Relaxed structures: Immm Sr2PdO3(101) on P3121 BaZnO2(10-10)

3 cells of Sr2PdO3(101) on 2 of BaZnO2(10-10), with [1-3-1] along [1-21-3]; the film is strained by +1.1% and −2.1% in the plane and +0.4% along its normal. The learned potential PET-MAD placed the film on the substrate, for up to three pairs of terminations. DFT then relaxed up to 6 Å on each side of the interface, with the rest of the substrate held and the rest of the film rigid, and the same atoms of each slab alone.

The interface (24 Ba, 111 O, 21 Pd, 42 Sr and 24 Zn atoms), relaxed in r2SCAN+rVV10:
222
Lattice="5.8628 6.7012 0 -5.8628 6.7012 0 0 0 57.6" pbc="T T F"
Ba -4.889 6.277 7.057
Ba 0.974 6.277 7.057
O -1.333 6.71 7.541
O 4.53 6.71 7.541
O 2.1 4.282 8.041
O 2.1 10.984 8.041
Zn -2.381 5.579 8.642
Zn 3.482 5.579 8.642
Ba -2.122 8.92 8.684
Ba 3.741 8.92 8.684
O -3.83 7.025 9.259
O 2.033 7.025 9.259
O -1.623 4.763 10.223
O -1.623 11.465 10.223
Ba 1.034 4.463 10.441
Ba 1.034 11.164 10.441
O -0.518 1.979 10.805
Zn -4.679 7.816 10.781
Zn 1.183 7.816 10.781
O -0.518 8.681 10.805
Zn -1.711 3.363 11.64
O -3.425 9.187 11.578
O 2.438 9.187 11.578
Zn -1.711 10.064 11.64
Ba -1.921 6.713 12
Ba 3.942 6.713 12
O -4.55 6.441 12.249
O 1.313 6.441 12.249
O -0.819 4.189 13.123
O -0.819 10.89 13.123
Ba 0.904 2.234 13.755
Zn 0.501 5.584 13.755
Ba 0.904 8.935 13.755
Zn 0.501 12.286 13.755
O -0.819 6.979 14.387
O 5.044 6.979 14.387
O 1.328 4.746 15.268
O 1.328 11.447 15.268
Ba -1.918 4.467 15.511
Ba -1.918 11.169 15.511
Zn -1.716 7.818 15.86
Zn 4.147 7.818 15.86
O -3.44 8.656 15.9
O 2.423 8.656 15.9
O -0.509 2.512 16.687
Zn 1.215 3.351 16.727
O -0.509 9.213 16.687
Zn 1.215 10.052 16.727
Ba -4.849 6.701 17.077
Ba 1.014 6.701 17.077
O -1.604 6.423 17.319
O 4.259 6.423 17.319
O 2.112 4.189 18.2
O 2.112 10.89 18.2
Zn -2.43 5.584 18.832
Zn 3.432 5.584 18.832
Ba -2.027 8.935 18.832
Ba 3.836 8.935 18.832
O -3.75 6.979 19.465
O 2.112 6.979 19.465
O -1.604 4.746 20.346
O -1.604 11.447 20.346
Ba 1.014 4.467 20.588
Ba 1.014 11.169 20.588
Zn -4.647 7.818 20.937
Zn 1.215 7.818 20.937
O -0.509 1.955 20.978
O -0.509 8.656 20.978
O -3.413 9.218 21.704
O 2.454 9.216 21.733
Zn -1.686 3.36 21.846
Zn -1.692 10.047 21.84
Ba 3.912 6.681 22.035
Ba -1.949 6.683 22.092
O -4.61 6.443 22.385
O 1.277 6.438 22.422
O -0.805 10.876 23.323
O -0.806 4.194 23.355
Ba 0.907 2.178 23.861
Ba 0.981 8.98 23.942
Zn 0.433 12.308 23.912
Zn 0.47 5.662 23.976
O 4.808 6.963 24.417
O -1.006 7.022 24.456
Zn 4.027 8.331 25.32
Zn -1.776 8.426 25.326
O -4.314 5.103 25.37
O 1.17 5.37 25.73
O -3.367 9.184 25.813
Ba -1.819 4.803 25.924
Ba 3.827 4.893 25.928
O -0.352 2.599 26.227
O 2.53 8.936 26.216
O -0.439 9.461 26.197
Zn 0.994 10.682 26.748
Zn 1.092 3.768 26.77
Sr 0.62 7.917 27.773
Sr -3.553 8.081 28.014
Sr 4.313 8.383 28.126
O 2.198 3.842 28.424
O 4.346 5.805 28.417
O 0.627 10.565 28.602
O -1.538 3.956 28.734
Pd 2.403 5.835 28.989
Pd 0.423 12.583 28.997
Pd -1.52 5.922 29.073
O -3.493 5.996 29.424
O 0.453 5.951 29.396
O -1.495 7.948 29.437
O 0.366 1.18 29.599
O 2.443 7.821 29.629
Sr -1.486 10.303 29.973
Sr 0.426 3.66 30.298
Sr 2.396 10.357 30.301
Sr 0.457 7.324 31.348
Sr 4.343 7.303 31.301
Sr -3.49 7.312 31.406
O 2.384 2.995 31.924
O 0.441 9.697 31.944
O -1.511 3.003 31.968
O -1.515 11.66 32.041
Pd -1.515 4.998 32.479
Pd 2.428 4.974 32.455
Pd 0.401 11.674 32.465
O -3.485 4.995 32.662
O 0.454 4.997 32.654
O -5.485 6.975 33.033
O -1.517 7 33.031
O 2.455 6.972 33.031
Sr 0.439 2.699 33.695
Sr -1.516 9.4 33.695
Sr 2.393 9.4 33.695
Sr -3.47 6.36 34.698
Sr 0.438 6.36 34.698
Sr 4.347 6.36 34.698
O -1.516 2.065 35.354
O -3.47 8.767 35.354
O 0.439 8.767 35.354
O -3.47 4.055 35.899
Pd -1.516 4.059 35.9
O 0.438 4.055 35.899
Pd 2.392 4.059 35.9
O -1.516 10.756 35.899
Pd 0.438 10.76 35.9
O -1.516 6.05 36.445
O 2.393 6.05 36.445
O 0.438 12.751 36.445
Sr 0.439 1.754 37.101
Sr -1.516 8.456 37.101
Sr 2.393 8.456 37.101
Sr -3.47 5.415 38.103
Sr 0.438 5.415 38.103
Sr 4.347 5.415 38.103
O -3.47 7.822 38.759
O 0.439 7.822 38.759
O 4.347 7.822 38.759
Pd -1.516 3.114 39.305
O 0.438 3.111 39.304
Pd 2.392 3.114 39.305
O -1.516 9.812 39.304
Pd 0.438 9.816 39.305
O 2.392 9.812 39.304
O -1.516 5.106 39.851
O 2.393 5.106 39.851
O 0.438 11.807 39.851
Sr 0.439 0.81 40.506
Sr -1.516 7.511 40.506
Sr 2.393 7.511 40.506
Sr -3.47 4.471 41.509
Sr 0.438 4.471 41.509
Sr -1.516 11.172 41.509
O -3.47 6.878 42.165
O 0.439 6.878 42.165
O 4.347 6.878 42.165
Pd -1.516 2.17 42.711
O 0.438 2.166 42.71
Pd -3.47 8.871 42.711
O -1.516 8.868 42.71
Pd 0.438 8.871 42.711
O 2.392 8.868 42.71
O -1.516 4.161 43.256
O 2.393 4.161 43.256
O 0.438 10.863 43.256
Sr -5.424 6.567 43.912
Sr -1.516 6.567 43.912
Sr 2.393 6.567 43.912
Sr 0.438 3.527 44.915
Sr -1.516 10.228 44.915
Sr 2.393 10.228 44.915
O -3.47 5.934 45.571
O 0.439 5.934 45.571
O 4.347 5.934 45.571
Pd -3.469 7.963 46.022
Pd 0.439 7.963 46.022
Pd 4.348 7.963 46.022
O 0.439 1.13 46.205
O -1.516 7.831 46.205
O 2.393 7.831 46.205
O -1.513 3.224 46.597
O 2.395 3.224 46.597
O 0.441 9.925 46.597
Sr -1.516 5.605 47.281
Sr 2.393 5.605 47.281
Sr 0.438 12.306 47.281
Sr 0.442 2.466 48.376
Sr -1.512 9.167 48.376
Sr 2.397 9.167 48.376
O -3.468 4.927 49.149
O 0.44 4.927 49.149
O -1.514 11.628 49.149
O -5.423 6.809 49.427
O -1.514 6.809 49.427
O 2.394 6.809 49.427
Pd -3.468 7.026 49.649
Pd 0.441 7.026 49.649
Pd 4.349 7.026 49.649
O -1.51 2.33 49.927
O -3.464 9.031 49.927
O 0.444 9.031 49.927
Sr -1.512 4.604 50.528
Sr 2.396 4.604 50.528
Sr 0.442 11.305 50.528

The strained slab of Immm Sr2PdO3(101) alone (63 O, 21 Pd and 42 Sr atoms), relaxed in r2SCAN+rVV10:
126
Lattice="5.8628 6.7012 0 -5.8628 6.7012 0 0 0 35.84" pbc="T T F"
Sr -3.472 8.325 6.725
Sr 0.437 8.324 6.726
Sr 4.346 8.326 6.724
O -1.516 3.9 7.288
O 2.39 3.899 7.287
O 0.438 10.6 7.286
Pd -1.517 5.912 7.553
Pd 2.391 5.911 7.553
Pd 0.438 12.612 7.552
O -3.471 6.097 7.845
O 0.437 6.096 7.849
O 4.346 6.098 7.841
O 0.436 1.297 8.071
O -1.518 7.998 8.071
O 2.391 7.998 8.071
Sr 0.437 3.763 8.845
Sr -1.517 10.464 8.84
Sr 2.391 10.464 8.842
Sr -3.472 7.329 9.961
Sr 0.437 7.329 9.963
Sr 4.346 7.329 9.959
O -1.517 3.006 10.622
O 2.391 3.006 10.622
O 0.437 9.707 10.623
O -3.472 5.081 11.014
O 0.437 5.083 11.021
O 4.346 5.08 11.009
Pd -1.518 4.975 11.194
Pd 2.392 4.975 11.194
Pd 0.437 11.676 11.194
O -5.426 6.998 11.667
O -1.518 6.998 11.667
O 2.393 6.998 11.667
Sr 0.437 2.707 12.31
Sr -1.517 9.409 12.31
Sr 2.391 9.409 12.31
Sr -3.471 6.369 13.312
Sr 0.437 6.368 13.312
Sr 4.346 6.368 13.312
O -1.517 2.074 13.968
O -3.471 8.775 13.968
O 0.438 8.775 13.968
O -3.472 4.064 14.514
Pd -1.517 4.067 14.514
O 0.437 4.064 14.514
Pd 2.391 4.067 14.514
O -1.517 10.765 14.514
Pd 0.437 10.768 14.514
O -1.517 6.059 15.06
O 2.391 6.059 15.06
O 0.437 12.76 15.06
Sr 0.437 1.763 15.716
Sr -1.517 8.464 15.716
Sr 2.391 8.464 15.716
Sr -3.471 5.424 16.718
Sr 0.437 5.424 16.718
Sr 4.346 5.424 16.718
O -3.471 7.831 17.374
O 0.438 7.831 17.374
O 4.346 7.831 17.374
Pd -1.517 3.123 17.92
O 0.437 3.119 17.919
Pd 2.391 3.123 17.92
O -1.517 9.821 17.919
Pd 0.437 9.824 17.92
O 2.391 9.821 17.919
O -1.517 5.114 18.465
O 2.391 5.114 18.465
O 0.437 11.816 18.465
Sr 0.437 0.819 19.121
Sr -1.517 7.52 19.121
Sr 2.391 7.52 19.121
Sr -3.471 4.48 20.124
Sr 0.437 4.48 20.124
Sr -1.517 11.181 20.124
O -3.471 6.887 20.78
O 0.438 6.887 20.78
O 4.346 6.887 20.78
Pd -1.517 2.179 21.326
O 0.437 2.175 21.325
Pd -3.472 8.88 21.326
O -1.517 8.876 21.325
Pd 0.437 8.88 21.326
O 2.391 8.876 21.325
O -1.517 4.17 21.871
O 2.391 4.17 21.871
O 0.437 10.871 21.871
Sr -5.426 6.576 22.527
Sr -1.517 6.576 22.527
Sr 2.392 6.576 22.527
Sr 0.437 3.536 23.529
Sr -1.517 10.237 23.529
Sr 2.391 10.237 23.529
O -3.471 5.942 24.186
O 0.438 5.942 24.186
O 4.346 5.942 24.186
Pd -3.471 7.972 24.636
Pd 0.438 7.972 24.636
Pd 4.346 7.972 24.636
O 0.437 1.139 24.82
O -1.517 7.84 24.82
O 2.392 7.84 24.82
O -1.515 3.232 25.212
O 2.394 3.232 25.212
O 0.439 9.934 25.212
Sr -1.517 5.613 25.895
Sr 2.391 5.613 25.895
Sr 0.437 12.314 25.895
Sr 0.441 2.475 26.99
Sr -1.513 9.176 26.99
Sr 2.395 9.176 26.99
O -3.47 4.936 27.763
O 0.439 4.936 27.763
O -1.515 11.637 27.763
O -5.424 6.817 28.042
O -1.515 6.817 28.042
O 2.393 6.817 28.042
Pd -3.469 7.034 28.264
Pd 0.44 7.034 28.264
Pd 4.348 7.034 28.264
O -1.511 2.339 28.542
O -3.465 9.04 28.542
O 0.443 9.04 28.542
Sr -1.514 4.612 29.143
Sr 2.395 4.612 29.143
Sr 0.441 11.313 29.143

The interface (24 Ba, 111 O, 21 Pd, 42 Sr and 24 Zn atoms), relaxed in r2SCAN+rVV10:
222
Lattice="5.8628 6.7012 0 -5.8628 6.7012 0 0 0 57.6" pbc="T T F"
O -0.645 1.656 7.037
O -0.645 8.357 7.037
Zn 1.134 1.402 7.313
Zn 1.134 8.104 7.313
Zn -1.572 2.989 7.969
O -3.348 9.137 8.015
O 2.515 9.137 8.015
Zn -1.572 9.69 7.969
Ba -1.966 6.457 8.135
Ba 3.896 6.457 8.135
O -4.465 6.549 8.528
O 1.398 6.549 8.528
O -0.884 4.204 9.226
O -0.884 10.905 9.226
Zn 0.502 5.571 9.866
Zn 0.502 12.272 9.866
Ba 0.913 2.254 10.074
Ba 0.913 8.955 10.074
O -0.903 6.934 10.557
O 4.96 6.934 10.557
O 1.249 4.733 11.453
O 1.249 11.434 11.453
Ba -1.923 4.493 11.679
Ba -1.922 11.194 11.679
Zn -1.716 7.811 12.052
Zn 4.146 7.811 12.052
O -3.44 8.656 12.115
O 2.423 8.656 12.115
O -0.509 2.512 12.901
Zn 1.215 3.351 12.942
O -0.509 9.213 12.901
Zn 1.215 10.052 12.942
Ba -4.849 6.701 13.291
Ba 1.014 6.701 13.291
O -1.604 6.423 13.533
O 4.259 6.423 13.533
O 2.112 4.189 14.415
O 2.112 10.89 14.415
Zn -2.43 5.584 15.047
Zn 3.432 5.584 15.047
Ba -2.027 8.935 15.047
Ba 3.836 8.935 15.047
O -3.75 6.979 15.679
O 2.112 6.979 15.679
O -1.604 4.746 16.56
O -1.604 11.447 16.56
Ba 1.014 4.467 16.802
Ba 1.014 11.169 16.802
O -0.509 1.955 17.192
Zn -4.647 7.818 17.152
Zn 1.215 7.818 17.152
O -0.509 8.656 17.192
Zn -1.716 3.351 18.019
O -3.44 9.213 17.979
O 2.423 9.213 17.979
Zn -1.716 10.052 18.019
Ba -1.918 6.701 18.368
Ba 3.945 6.701 18.368
O -4.535 6.423 18.611
O 1.328 6.423 18.611
O -0.819 4.189 19.492
O -0.819 10.89 19.492
Ba 0.904 2.234 20.124
Zn 0.501 5.584 20.124
Ba 0.904 8.935 20.124
Zn 0.501 12.286 20.124
O -0.819 6.979 20.756
O 5.044 6.979 20.756
O 1.249 4.732 21.675
O 1.224 11.474 21.71
Ba -1.974 4.473 21.892
Ba -1.95 11.142 21.875
Zn 4.078 7.853 22.112
Zn -1.767 7.805 22.189
O -3.446 8.678 22.262
O 2.392 8.739 22.286
Zn 1.188 3.281 23.064
O -0.488 9.162 23.15
Zn 1.194 10.084 23.129
O -0.538 2.453 23.207
O -1.696 6.404 23.549
O 3.81 6.486 23.481
Ba 0.934 6.665 23.49
Ba -5.135 6.562 23.71
O 2.11 4.048 24.591
O -3.547 4.113 24.599
Zn 3.355 5.472 25.124
Ba 3.611 8.662 25.062
Zn -2.457 5.715 25.187
Ba -2.083 8.85 25.166
O -3.788 7.082 25.817
O -0.762 11.846 25.758
O 2.269 6.837 26.051
Ba 0.235 3.889 26.357
O -1.011 6.049 26.463
Ba 0.884 10.433 26.824
Sr 4.705 6.443 27.843
Sr 0.891 6.71 28.02
Sr -2.928 6.667 28.061
O -1.02 2.254 28.168
O -3.09 4.279 28.561
O 0.98 4.298 28.667
O -0.975 10.917 28.754
Pd 2.957 8.969 28.915
Pd 0.869 2.238 28.954
Pd -1.047 8.948 29.174
O 0.968 8.903 29.329
O -5.096 6.921 29.454
O 2.982 6.966 29.543
O -3.042 8.843 29.46
O -1.025 6.954 29.735
Sr -1.048 4.526 30.132
Sr 2.873 4.487 30.277
Sr 0.937 11.215 30.364
Sr 4.84 7.483 31.251
Sr -2.961 7.539 31.442
Sr 0.95 7.546 31.377
O -2.958 5.142 31.987
O 0.926 5.147 31.984
O -1.022 11.834 31.995
O -1.017 3.087 32.106
Pd 0.905 3.154 32.494
Pd -1.021 9.844 32.51
Pd 2.927 9.85 32.505
O -2.986 9.875 32.697
O 0.95 9.883 32.662
O 0.889 1.154 33.043
O 2.936 7.86 33.049
O -1.01 7.853 33.082
Sr -1.016 5.449 33.724
Sr 2.893 5.449 33.724
Sr 0.938 12.15 33.724
Sr -1.016 1.788 34.726
Sr -2.97 8.489 34.726
Sr 0.938 8.489 34.726
O -2.97 6.082 35.382
O 0.939 6.082 35.382
O 4.847 6.082 35.382
Pd -2.97 4.089 35.928
O -1.016 4.093 35.928
Pd 0.938 4.089 35.928
O 2.892 4.093 35.928
Pd -1.016 10.79 35.928
O 0.938 10.794 35.928
O 0.938 2.098 36.474
O -1.016 8.799 36.474
O 2.893 8.799 36.474
Sr -4.924 6.393 37.13
Sr -1.016 6.393 37.13
Sr 2.893 6.393 37.13
Sr -1.016 2.732 38.132
Sr -2.97 9.434 38.132
Sr 0.938 9.434 38.132
O -2.97 7.027 38.788
O 0.939 7.027 38.788
O 4.847 7.027 38.788
Pd -2.97 5.034 39.334
O -1.016 5.037 39.333
Pd 0.938 5.034 39.334
O 2.892 5.037 39.333
Pd -1.016 11.735 39.334
O 0.938 11.738 39.333
O 0.938 3.042 39.88
O -1.016 9.743 39.88
O 2.893 9.743 39.88
Sr -4.924 7.338 40.535
Sr -1.016 7.338 40.535
Sr 2.893 7.338 40.535
Sr -1.016 3.677 41.538
Sr 2.893 3.677 41.538
Sr 0.938 10.378 41.538
O -1.015 1.27 42.194
O -2.97 7.971 42.194
O 0.939 7.971 42.194
O -4.925 5.981 42.739
Pd -2.97 5.978 42.74
O -1.016 5.981 42.739
Pd 0.938 5.978 42.74
O 2.892 5.981 42.739
Pd 4.847 5.978 42.74
O -2.97 3.986 43.285
O 0.938 3.986 43.285
O -1.016 10.688 43.285
Sr 0.939 1.581 43.941
Sr -1.016 8.282 43.941
Sr 2.893 8.282 43.941
Sr -1.016 4.621 44.944
Sr 2.893 4.621 44.944
Sr 0.938 11.322 44.944
O -1.015 2.214 45.6
O -2.97 8.915 45.6
O 0.939 8.915 45.6
Pd -2.97 6.886 46.05
Pd 0.939 6.886 46.05
Pd 4.848 6.886 46.05
O -4.924 7.018 46.234
O -1.016 7.018 46.234
O 2.893 7.018 46.234
O -2.968 4.924 46.626
O 0.941 4.924 46.626
O -1.013 11.625 46.626
Sr 0.938 2.543 47.309
Sr -1.016 9.244 47.309
Sr 2.893 9.244 47.309
Sr -4.92 5.682 48.404
Sr -1.012 5.682 48.404
Sr 2.897 5.682 48.404
O -1.014 3.221 49.177
O -2.968 9.922 49.177
O 0.94 9.922 49.177
O 0.94 1.339 49.456
O -1.014 8.04 49.456
O 2.894 8.04 49.456
Pd -2.967 7.823 49.678
Pd 0.941 7.823 49.678
Pd 4.85 7.823 49.678
O -2.964 5.818 49.956
O 0.944 5.818 49.956
O 4.853 5.818 49.956
Sr -2.967 3.544 50.557
Sr 0.942 3.544 50.557
Sr -1.012 10.245 50.557

The interface (24 Ba, 111 O, 21 Pd, 42 Sr and 24 Zn atoms), relaxed in r2SCAN+rVV10:
222
Lattice="5.8628 6.7012 0 -5.8628 6.7012 0 0 0 57.6" pbc="T T F"
Ba 0.861 4.152 6.907
O -1.633 4.737 6.946
Ba 0.861 10.853 6.907
O -1.633 11.438 6.946
O -0.451 1.936 7.606
O -0.451 8.637 7.606
Zn -4.771 7.705 7.876
Zn 1.092 7.705 7.876
Zn -1.804 3.288 8.18
Zn -1.804 9.989 8.18
O -3.445 8.991 8.364
O 2.418 8.991 8.364
Ba -1.902 6.571 8.574
Ba 3.96 6.571 8.574
O -4.562 6.035 8.686
O 1.3 6.035 8.686
O -0.915 4.135 9.822
O -0.915 10.836 9.822
Zn 0.445 5.524 10.375
Zn 0.445 12.225 10.375
Ba 0.842 2.341 10.513
Ba 0.842 9.042 10.513
O -0.734 6.978 11.067
O 5.129 6.978 11.067
O 1.328 4.746 11.921
O 1.328 11.447 11.921
Ba -1.918 4.467 12.163
Ba -1.918 11.169 12.163
Zn -1.716 7.818 12.512
Zn 4.147 7.818 12.512
O -3.44 8.656 12.553
O 2.423 8.656 12.553
O -0.509 2.512 13.339
O -0.509 9.213 13.339
Zn 1.215 3.351 13.38
Zn 1.215 10.052 13.38
Ba -4.849 6.701 13.729
Ba 1.014 6.701 13.729
O -1.604 6.423 13.971
O 4.259 6.423 13.971
O 2.112 4.189 14.852
O 2.112 10.89 14.852
Zn -2.43 5.584 15.485
Zn 3.432 5.584 15.485
Ba -2.027 8.935 15.485
Ba 3.836 8.935 15.485
O -3.75 6.979 16.117
O 2.112 6.979 16.117
O -1.604 4.746 16.998
O -1.604 11.447 16.998
Ba 1.014 4.467 17.24
Ba 1.014 11.169 17.24
O -0.509 1.955 17.63
Zn -4.647 7.818 17.589
Zn 1.215 7.818 17.589
O -0.509 8.656 17.63
O -3.44 9.213 18.416
O 2.423 9.213 18.416
Zn -1.716 3.351 18.457
Zn -1.716 10.052 18.457
Ba -1.918 6.701 18.806
Ba 3.945 6.701 18.806
O -4.535 6.423 19.049
O 1.328 6.423 19.049
O -0.819 4.189 19.93
O -0.819 10.89 19.93
Ba 0.904 2.234 20.562
Zn 0.501 5.584 20.562
Ba 0.904 8.935 20.562
Zn 0.501 12.286 20.562
O -0.753 7.034 21.191
O 5.079 6.972 21.29
O 1.311 4.748 22.118
O 1.24 11.391 22.125
Ba -1.927 4.261 22.23
Ba -1.89 11.031 22.34
O -3.456 8.604 22.566
Zn -1.756 7.801 22.674
O 2.388 8.635 22.714
Zn 4.108 7.803 22.822
O -0.436 2.446 23.468
Zn 1.267 3.293 23.565
Zn 1.189 10.008 23.605
Ba -4.93 6.745 23.729
O -0.5 9.066 23.676
O -1.679 6.208 23.846
Ba 0.861 6.749 23.786
O 4.313 6.271 24.085
O 2.492 3.812 24.95
O 1.926 10.853 25.188
Zn -2.595 5.452 25.262
Zn 3.089 5.549 25.28
Ba -1.744 8.949 26.237
O 2.082 6.709 26.363
O -2.486 6.516 26.758
Ba 3.1 9.09 26.776
Sr -0.564 5.711 28.052
Sr -4.332 5.789 28.17
Sr 3.154 5.713 28.339
O -0.607 8.14 28.645
O -0.726 3.338 28.687
O -2.596 10.074 28.703
O 1.504 10.088 28.675
Pd -0.603 1.345 29.157
Pd -2.525 8.104 29.23
Pd 1.301 8.103 29.19
O -4.5 7.934 29.517
O 3.284 7.945 29.473
O -0.578 12.725 29.639
O -2.453 6.058 29.787
O 1.223 6.071 29.768
Sr -0.567 10.322 30.227
Sr -2.536 3.602 30.45
Sr 1.305 3.557 30.377
Sr -0.614 6.636 31.436
Sr -4.492 6.649 31.536
Sr 3.291 6.669 31.55
O -0.595 4.239 32.099
O 3.29 4.27 32.073
O 1.356 10.964 32.106
O -0.602 8.966 32.283
Pd -0.6 2.259 32.626
Pd -2.534 8.989 32.621
Pd 1.324 8.983 32.64
O 1.36 2.262 32.794
O 3.297 8.969 32.791
O -2.513 6.989 33.197
O 1.312 6.984 33.195
O 5.256 6.96 33.183
Sr -2.557 4.562 33.845
Sr 1.351 4.562 33.845
Sr -0.603 11.263 33.845
Sr -4.512 7.602 34.847
Sr -0.603 7.602 34.847
Sr 3.305 7.602 34.847
O -4.511 5.195 35.504
O -0.603 5.195 35.504
O 3.306 5.195 35.504
O -2.558 3.206 36.049
Pd -0.603 3.202 36.05
O 1.351 3.206 36.049
Pd -2.558 9.903 36.05
O -0.603 9.907 36.049
Pd 1.351 9.903 36.05
O -0.603 1.211 36.595
O -2.557 7.912 36.595
O 1.351 7.912 36.595
Sr -2.557 5.506 37.251
Sr 1.351 5.506 37.251
Sr -0.603 12.207 37.251
Sr 1.351 1.845 38.253
Sr -0.603 8.546 38.253
Sr 3.305 8.546 38.253
O -4.511 6.139 38.909
O -0.603 6.139 38.909
O 3.306 6.139 38.909
O -2.558 4.15 39.454
Pd -0.603 4.146 39.455
O 1.351 4.15 39.454
Pd 3.305 4.146 39.455
Pd 1.351 10.848 39.455
O -0.603 10.851 39.454
O -0.603 2.155 40.001
O -2.557 8.856 40.001
O 1.351 8.856 40.001
Sr -2.557 6.45 40.656
Sr 1.351 6.45 40.656
Sr 5.26 6.45 40.656
Sr 1.351 2.789 41.659
Sr -0.603 9.491 41.659
Sr 3.305 9.491 41.659
O -4.511 7.084 42.315
O -0.603 7.084 42.315
O 3.306 7.084 42.315
O -2.558 5.094 42.86
Pd -0.603 5.091 42.861
O 1.351 5.094 42.86
Pd 3.305 5.091 42.861
O -0.603 11.795 42.86
Pd 1.351 11.792 42.861
O -0.603 3.099 43.406
O -2.557 9.8 43.406
O 1.351 9.8 43.406
Sr -0.603 0.694 44.062
Sr -2.557 7.395 44.062
Sr 1.351 7.395 44.062
Sr -2.557 3.734 45.065
Sr 1.351 3.734 45.065
Sr -0.603 10.435 45.065
O -4.511 8.028 45.721
O -0.603 8.028 45.721
O 3.306 8.028 45.721
Pd -4.511 5.999 46.172
Pd -0.602 5.999 46.172
Pd 3.306 5.999 46.172
O -2.557 6.13 46.355
O 1.351 6.13 46.355
O 5.26 6.13 46.355
O -0.601 4.037 46.747
O 3.308 4.037 46.747
O 1.354 10.738 46.747
Sr -0.603 1.656 47.43
Sr -2.557 8.357 47.43
Sr 1.351 8.357 47.43
Sr -2.553 4.794 48.525
Sr 1.355 4.794 48.525
Sr -0.599 11.495 48.525
O 1.353 2.333 49.299
O -0.601 9.035 49.299
O 3.307 9.035 49.299
O -2.556 7.153 49.577
O 1.353 7.153 49.577
O 5.261 7.153 49.577
Pd -4.509 6.936 49.799
Pd -0.6 6.936 49.799
Pd 3.308 6.936 49.799
O -0.597 4.931 50.077
O 3.311 4.931 50.077
O 1.357 11.632 50.077
Sr -0.6 2.657 50.678
Sr -2.554 9.358 50.678
Sr 1.355 9.358 50.678
